Relaxed surfaces of Se3BW (P-3m1)

Miller indices refer to the conventional cell with roughly a = 3.3 Å, c = 40.1 Å. A slab's termination, or an adsorbate's site, needn't be the most stable one. Unless it was free, the lattice is the bulk crystal's, which may come from another functional.

A (0001) slab (4 B, 12 Se and 4 W atoms), relaxed in r2SCAN+rVV10 with the first 13 atoms held:
20
Lattice="3.2836 0 0 -1.6418 2.8437 0 0 0 51.8696" pbc="T T F"
Se 0 1.896 13.96
W 1.642 0.948 15.631
Se 0 1.896 17.302
Se 1.642 0.948 20.549
W 0 1.896 22.22
Se 1.642 0.948 23.892
Se 0 1.896 27.139
W 1.642 0.948 28.81
Se 0 1.896 30.482
Se 1.642 0.948 33.864
B 0 0 34.777
B 0 0 36.458
Se 0 1.896 37.371
Se 1.642 0.948 7.373
W 0 1.896 9.043
Se 1.642 0.948 10.714
Se 1.642 0.948 40.987
B 0 0 41.898
B 0 0 43.577
Se 0 1.896 44.487

A (0001) slab (4 B, 12 Se and 4 W atoms), relaxed in r2SCAN+rVV10:
20
Lattice="3.2836 0 0 -1.6418 2.8437 0 0 0 51.6314" pbc="T T F"
Se 1.642 0.948 7.382
B 0 0 8.291
B 0 0 9.972
Se 0 1.896 10.88
Se 1.642 0.948 14.262
W 0 1.896 15.933
Se 1.642 0.948 17.603
Se 0 1.896 20.851
W 1.642 0.948 22.521
Se 0 1.896 24.192
Se 1.642 0.948 27.44
W 0 1.896 29.11
Se 1.642 0.948 30.781
Se 0 1.896 34.028
W 1.642 0.948 35.699
Se 0 1.896 37.369
Se 1.642 0.948 40.751
B 0 0 41.66
B 0 0 43.34
Se 0 1.896 44.249
